Relaxed point defects in KSb5S8 (Pc)

Each is one defect in a periodic cell, named by the atoms that it adds and removes. Nearby atoms may have rearranged, and its site needn't be the most stable one. Unless it was free, the lattice is the bulk crystal's, which may come from another functional.

Sb in place of one S atom (K8S63Sb41, charge -2, atomic moments summing to 0.4 μB), loosely relaxed in r2SCAN+rVV10:
112
Lattice="-8 0 9.0444 -8.3643 0 -9.1384 0 -19.4372 0" pbc="T T T"
S -8.07 -2.142 -8.742
S -8.018 -8.926 -8.62
S -9.783 -16.427 -7.223
S -8.171 -5.379 -7.021
Sb -9.76 -2.508 -6.986
Sb -8.363 -14.445 -6.71
K -9.932 -10.887 -6.657
S -6.364 -18.708 -6.59
S -6.683 -11.495 -6.546
S -10.685 -7.789 -5.928
S -8.586 -1.559 -5.002
Sb -8.113 -18.456 -4.894
S -6.952 -15.665 -4.851
Sb -6.819 -4.126 -4.555
K -12.341 -0.999 -4.575
S -5.407 -6.264 -4.524
S -12.023 -17.323 -4.156
S -3.858 -17.267 -4.203
Sb -5.159 -12.61 -4.228
S -3.804 -10.5 -4.055
S -11.955 -10.438 -4.099
Sb -10.443 -15.062 -3.972
S -8.299 -9.575 -4.03
Sb -9.185 -7.205 -4.039
S -10.59 -4.345 -3.889
S -8.959 -12.795 -3.588
S -6.712 -19.073 -2.93
S -13.782 -3.109 -2.679
S -5.588 -3.065 -2.626
Sb -5.594 -16.885 -2.464
Sb -13.735 -16.716 -2.473
Sb -10.004 -10.624 -2.548
S -3.979 -14.054 -2.435
Sb -12.272 -5.096 -2.312
S -10.624 -7.782 -2.164
Sb -4.082 -5.058 -2.246
Sb -12.351 -14.015 -2.13
K -13.894 -8.58 -2.123
K -5.718 -8.554 -2.116
S -2.429 -7.805 -2.13
S -10.374 -0.676 -2.033
S -2.22 -0.679 -1.994
Sb -9.22 -2.925 -1.909
S -9.325 -16.243 -1.794
Sb -7.665 -13.934 -1.699
S -6.483 -11.666 -1.435
S -7.672 -5.716 -1.403
S -14.861 -11.593 -1.218
S -4.475 -17.866 -0.41
S -12.551 -17.789 -0.42
S -10.926 -3.879 -0.405
S -2.73 -3.851 -0.343
Sb -3.957 -0.888 -0.283
Sb -12.135 -0.811 -0.332
K -16.268 -18.443 -0.13
K -8.04 -18.476 0.011
Sb -10.798 -15.386 0.031
Sb -2.675 -15.311 0.012
S -9.372 -13.256 0.108
S -1.27 -13.203 0.119
Sb -9.177 -6.82 0.197
Sb -0.98 -6.81 0.317
S -7.896 -2.178 0.337
Sb -4.983 -12.203 0.445
S -7.856 -8.947 0.384
S -12.341 -9.857 0.499
S -4.104 -9.815 0.462
Sb -14.519 -4.424 0.47
Sb -6.339 -4.444 0.522
Sb -13.262 -12.242 0.592
S -14.604 -15.015 0.727
S -6.325 -15.041 0.722
S -12.994 -6.64 0.861
S -4.797 -6.641 0.887
S -10.692 -0.339 1.64
S -2.537 -0.322 1.682
Sb -5.895 -8.934 1.939
S -9.444 -16.412 1.986
Sb -14.07 -8.899 1.997
S -7.99 -5.418 2.053
Sb -9.597 -2.557 2.078
S -6.511 -11.528 2.212
Sb -8.064 -14.378 2.263
K -9.766 -10.89 2.405
S -6.149 -18.768 2.583
Sb -13.16 -16.476 2.589
S -13.45 -3.217 2.704
S -5.274 -3.236 2.748
Sb -4.97 -16.537 2.792
Sb -11.727 -5.608 2.775
Sb -3.546 -5.61 2.824
S -11.684 -13.71 3.149
S -3.489 -13.712 3.233
S -10.535 -7.8 3.179
S -8.415 -1.652 4.079
Sb -7.891 -18.582 4.314
S -6.703 -15.66 4.302
Sb -6.649 -4.16 4.525
K -12.142 -0.966 4.473
S -5.222 -6.3 4.552
Sb -4.963 -12.521 4.788
S -8.109 -9.574 5.009
Sb -9.005 -7.201 5.035
Sb -10.339 -15.029 5.054
S -10.388 -4.346 5.224
S -8.793 -12.766 5.478
S -6.518 -19.172 6.216
Sb -9.815 -10.578 6.509
Sb -9.016 -2.904 7.188
S -9.31 -16.231 7.275
Sb -7.529 -13.817 7.432
S -7.496 -5.72 7.721

Sb in place of one K atom (K7S64Sb41, charge +4), loosely relaxed in r2SCAN+rVV10:
112
Lattice="-8 0 9.0444 -8.3643 0 -9.1384 0 -19.4372 0" pbc="T T T"
S -9.818 -16.496 -7.183
Sb -9.716 -2.562 -7.092
S -8.174 -5.307 -7.02
Sb -8.344 -14.493 -6.852
S -6.474 -18.82 -6.813
K -9.834 -10.828 -6.764
S -6.597 -11.666 -6.562
S -10.704 -7.79 -5.942
S -8.588 -1.645 -5.067
Sb -8.134 -18.579 -5.017
S -6.957 -15.744 -4.983
K -12.132 -1.094 -4.619
S -5.379 -6.263 -4.538
Sb -6.805 -4.138 -4.543
Sb -5.205 -12.595 -4.261
S -3.927 -17.32 -4.225
S -12.014 -10.478 -4.173
S -12.124 -17.373 -4.09
Sb -9.166 -7.226 -4.106
Sb -10.43 -14.939 -3.967
S -3.836 -10.507 -4.041
S -8.337 -9.62 -4.047
S -10.561 -4.315 -3.861
S -8.807 -12.957 -3.459
S -6.74 -19.126 -3.026
S -13.815 -3.003 -2.733
S -5.535 -3.071 -2.642
Sb -5.666 -16.919 -2.542
Sb -10.146 -10.346 -2.526
S -12.147 -14.173 -2.38
S -4.048 -14.182 -2.411
Sb -12.338 -4.976 -2.365
Sb -13.68 -16.67 -2.268
Sb -4.08 -5.1 -2.264
K -13.914 -8.595 -2.232
K -5.715 -8.561 -2.153
S -10.649 -7.842 -2.222
S -2.389 -7.787 -2.071
S -10.256 -0.607 -2.075
Sb -9.157 -2.878 -1.953
S -2.09 -0.595 -1.946
S -9.163 -15.946 -1.558
S -7.74 -5.688 -1.387
Sb -8.015 -13.707 -1.251
S -6.485 -11.808 -1.258
S -14.827 -11.653 -1.283
Sb -0.519 -18.654 -0.515
S -12.258 -17.688 -0.519
S -4.615 -17.862 -0.397
S -2.698 -3.872 -0.361
S -10.981 -3.592 -0.401
Sb -12.008 -0.955 -0.414
Sb -3.97 -0.844 -0.326
Sb -2.736 -15.457 0.043
S -1.312 -13.32 0.045
K -7.99 -18.458 0.06
Sb -10.883 -15.31 0.203
S -15.994 -2.09 0.244
S -9.69 -12.963 0.26
S -15.958 -8.826 0.293
Sb -9.086 -6.864 0.311
Sb -1.039 -6.781 0.263
S -7.801 -2.164 0.33
S -12.354 -9.86 0.442
S -7.726 -8.962 0.444
Sb -6.352 -4.392 0.446
S -6.577 -14.898 0.509
Sb -13.228 -12.218 0.544
S -4.132 -9.931 0.455
S -14.625 -15.181 0.621
Sb -4.911 -12.328 0.629
Sb -14.408 -4.4 0.608
S -4.747 -6.682 0.905
S -12.932 -6.619 0.863
S -10.663 -0.351 1.594
S -2.513 -0.29 1.593
Sb -14.027 -8.722 1.883
S -9.528 -16.337 2.027
Sb -5.739 -8.789 1.952
S -7.932 -5.418 2.049
Sb -9.547 -2.528 2.043
Sb -13.317 -16.634 2.432
Sb -8.075 -14.282 2.425
S -6.328 -11.758 2.538
K -9.711 -10.737 2.507
S -13.411 -3.205 2.719
S -5.233 -3.199 2.673
S -6.17 -18.861 2.816
Sb -3.496 -5.574 2.816
Sb -4.936 -16.682 2.942
Sb -11.614 -5.569 2.873
S -11.714 -13.774 3.175
S -10.496 -7.774 3.224
S -3.373 -13.723 3.307
S -6.694 -15.512 4.205
S -8.48 -1.604 4.162
Sb -8.025 -18.605 4.382
Sb -6.631 -4.08 4.43
K -12.088 -0.983 4.464
S -5.178 -6.202 4.58
Sb -4.97 -12.601 4.826
Sb -10.527 -15.11 4.955
S -8.119 -9.597 5.055
Sb -8.95 -7.21 5.076
S -10.354 -4.437 5.209
S -8.865 -12.773 5.458
Sb -9.836 -10.601 6.523
S -6.761 -18.988 6.572
Sb -7.59 -13.787 7.341
Sb -8.785 -3.235 7.269
S -9.285 -16.515 7.391
S -7.545 -5.584 7.699

Sb in place of one K atom (K7S64Sb41, charge +2), loosely relaxed in r2SCAN+rVV10:
112
Lattice="-8 0 9.0444 -8.3643 0 -9.1384 0 -19.4372 0" pbc="T T T"
S -9.791 -16.469 -7.177
Sb -9.72 -2.544 -7.058
S -8.175 -5.301 -6.999
S -6.527 -18.781 -6.77
Sb -8.346 -14.443 -6.791
K -9.846 -10.854 -6.741
S -6.589 -11.647 -6.59
S -10.717 -7.792 -5.893
Sb -8.154 -18.536 -4.955
S -8.601 -1.613 -5.039
S -6.975 -15.709 -4.939
K -12.192 -1.056 -4.579
S -5.385 -6.268 -4.515
Sb -6.805 -4.148 -4.515
S -3.913 -17.308 -4.2
Sb -5.16 -12.598 -4.202
S -11.966 -10.545 -4.187
S -12.154 -17.353 -4.066
S -3.771 -10.52 -4.078
S -8.308 -9.625 -4.066
Sb -9.173 -7.252 -4.027
Sb -10.496 -15.059 -3.911
S -10.587 -4.27 -3.844
S -8.997 -12.852 -3.596
S -6.732 -19.103 -2.99
S -13.818 -3.02 -2.688
Sb -10.043 -10.623 -2.598
S -5.515 -3.068 -2.625
Sb -5.648 -16.901 -2.512
S -3.994 -14.156 -2.428
S -12.212 -14.145 -2.414
Sb -13.738 -16.694 -2.304
K -13.839 -8.616 -2.259
Sb -12.3 -4.992 -2.302
S -10.612 -7.835 -2.153
Sb -4.068 -5.1 -2.24
K -5.674 -8.594 -2.133
S -2.357 -7.787 -2.062
S -10.324 -0.603 -2.036
Sb -9.207 -2.871 -1.911
S -2.104 -0.621 -1.92
S -9.415 -16.215 -1.718
Sb -7.663 -13.871 -1.636
S -7.701 -5.666 -1.389
S -6.481 -11.664 -1.293
S -14.805 -11.641 -1.293
Sb -0.516 -18.648 -0.546
S -4.601 -17.866 -0.377
S -12.485 -17.734 -0.403
S -10.96 -3.704 -0.368
Sb -12.088 -0.848 -0.367
S -2.688 -3.873 -0.344
Sb -3.97 -0.843 -0.276
S -1.295 -13.291 0.042
S -9.363 -13.138 0.044
K -8.026 -18.403 0.06
Sb -2.703 -15.419 0.07
Sb -10.783 -15.262 0.054
Sb -9.11 -6.846 0.237
S -15.957 -8.833 0.29
Sb -1.05 -6.786 0.259
S -16.001 -2.083 0.258
S -7.732 -8.935 0.428
S -7.844 -2.127 0.364
Sb -13.205 -12.209 0.536
Sb -4.925 -12.243 0.543
S -4.075 -9.853 0.491
S -12.352 -9.837 0.456
Sb -6.364 -4.377 0.506
Sb -14.4 -4.404 0.632
S -14.614 -15.103 0.668
S -6.352 -15.057 0.754
S -12.966 -6.631 0.906
S -4.758 -6.631 0.916
S -10.7 -0.319 1.627
S -2.512 -0.275 1.634
Sb -14.056 -8.783 1.918
S -9.545 -16.321 1.999
Sb -5.756 -8.788 1.964
S -7.972 -5.383 2.069
Sb -9.577 -2.507 2.073
Sb -8.03 -14.313 2.318
Sb -13.332 -16.596 2.425
K -9.665 -10.828 2.392
S -6.336 -11.639 2.46
S -13.414 -3.202 2.749
S -5.241 -3.172 2.715
S -6.203 -18.79 2.774
Sb -3.495 -5.586 2.844
Sb -4.997 -16.534 2.864
Sb -11.619 -5.601 2.881
S -11.718 -13.778 3.171
S -3.487 -13.826 3.24
S -10.512 -7.803 3.25
S -8.522 -1.573 4.172
Sb -8.064 -18.549 4.3
S -6.745 -15.555 4.276
Sb -6.623 -4.099 4.463
K -12.098 -0.969 4.483
S -5.192 -6.212 4.581
Sb -5.003 -12.627 4.732
Sb -10.501 -15.11 4.903
S -8.107 -9.595 5.032
Sb -8.94 -7.204 5.07
S -10.342 -4.441 5.227
S -8.822 -12.777 5.449
S -6.808 -18.992 6.511
Sb -9.796 -10.637 6.509
Sb -7.562 -13.779 7.348
Sb -8.776 -3.244 7.282
S -9.285 -16.504 7.388
S -7.554 -5.571 7.72

Sb in place of one K atom (K7S64Sb41, charge +1, atomic moments summing to 0.5 μB), loosely relaxed in r2SCAN+rVV10:
112
Lattice="-8 0 9.0444 -8.3643 0 -9.1384 0 -19.4372 0" pbc="T T T"
S -8.04 -2.111 -8.666
S -9.763 -16.42 -7.184
S -8.151 -5.406 -6.956
Sb -9.796 -2.562 -6.954
Sb -8.294 -14.392 -6.779
S -6.532 -18.777 -6.727
K -9.848 -10.863 -6.708
S -6.577 -11.636 -6.617
S -10.688 -7.784 -5.914
S -8.62 -1.612 -4.972
Sb -8.153 -18.552 -4.912
S -6.942 -15.666 -4.939
S -5.371 -6.262 -4.477
Sb -6.805 -4.142 -4.48
K -12.384 -0.999 -4.531
S -12.114 -17.302 -4.152
S -3.894 -17.302 -4.201
Sb -5.135 -12.593 -4.184
S -11.979 -10.492 -4.178
S -3.763 -10.507 -4.063
S -8.291 -9.594 -4.067
Sb -10.53 -14.977 -3.986
Sb -9.164 -7.218 -4.039
S -10.605 -4.34 -3.855
S -8.97 -12.806 -3.645
S -6.694 -19.127 -2.967
Sb -10.038 -10.577 -2.604
S -13.831 -3.09 -2.641
S -5.532 -3.074 -2.602
Sb -5.602 -16.931 -2.474
S -12.2 -14.023 -2.469
Sb -13.835 -16.921 -2.416
S -3.964 -14.13 -2.44
Sb -12.295 -5.052 -2.276
K -13.852 -8.585 -2.221
S -10.61 -7.842 -2.178
Sb -4.045 -5.092 -2.228
K -5.687 -8.591 -2.1
S -2.392 -7.79 -2.075
S -10.39 -0.669 -2.033
Sb -9.235 -2.911 -1.891
S -9.451 -16.198 -1.787
S -2.005 -0.559 -1.826
Sb -7.684 -13.868 -1.686
S -7.674 -5.705 -1.38
S -6.467 -11.672 -1.347
S -14.765 -11.638 -1.326
S -4.513 -17.852 -0.377
S -12.555 -17.806 -0.443
S -10.951 -3.838 -0.371
Sb -0.598 -18.457 -0.309
S -2.711 -3.828 -0.303
Sb -12.135 -0.851 -0.328
Sb -3.927 -0.861 -0.273
K -8.115 -18.438 -0.041
Sb -10.817 -15.257 -0.017
S -1.243 -13.243 0.033
S -9.376 -13.143 0.014
Sb -2.667 -15.346 0.074
S -15.966 -8.861 0.307
Sb -9.112 -6.85 0.255
Sb -1.019 -6.79 0.336
S -7.876 -2.15 0.347
S -7.756 -8.954 0.448
Sb -4.949 -12.255 0.53
Sb -13.188 -12.209 0.52
S -4.067 -9.868 0.495
S -12.334 -9.832 0.457
Sb -6.35 -4.412 0.517
S -14.601 -15.104 0.67
S -6.375 -15.05 0.697
Sb -14.434 -4.409 0.655
S -12.948 -6.629 0.906
S -4.788 -6.646 0.921
S -10.711 -0.31 1.644
S -2.632 -0.391 1.78
S -9.577 -16.32 1.923
Sb -14.046 -8.778 1.914
Sb -5.774 -8.857 1.975
S -7.984 -5.393 2.069
Sb -9.588 -2.503 2.085
Sb -8.054 -14.336 2.273
S -6.386 -11.619 2.402
K -9.671 -10.836 2.416
S -6.193 -18.77 2.537
Sb -13.318 -16.596 2.456
Sb -5.002 -16.545 2.773
S -13.438 -3.192 2.779
S -5.264 -3.222 2.754
Sb -11.627 -5.573 2.899
Sb -3.531 -5.587 2.856
S -11.693 -13.762 3.164
S -3.495 -13.744 3.195
S -10.491 -7.772 3.245
S -8.459 -1.591 4.115
Sb -7.964 -18.547 4.191
S -6.761 -15.607 4.217
Sb -6.64 -4.155 4.508
S -5.22 -6.269 4.563
K -12.016 -0.993 4.55
Sb -4.971 -12.597 4.784
Sb -10.463 -15.084 4.896
S -8.089 -9.566 5.041
Sb -8.949 -7.179 5.096
S -10.345 -4.424 5.232
S -8.804 -12.765 5.441
S -6.619 -19.094 6.227
Sb -9.779 -10.601 6.515
Sb -7.523 -13.794 7.328
S -9.236 -16.433 7.399
Sb -8.775 -3.133 7.386
S -7.575 -5.557 7.762
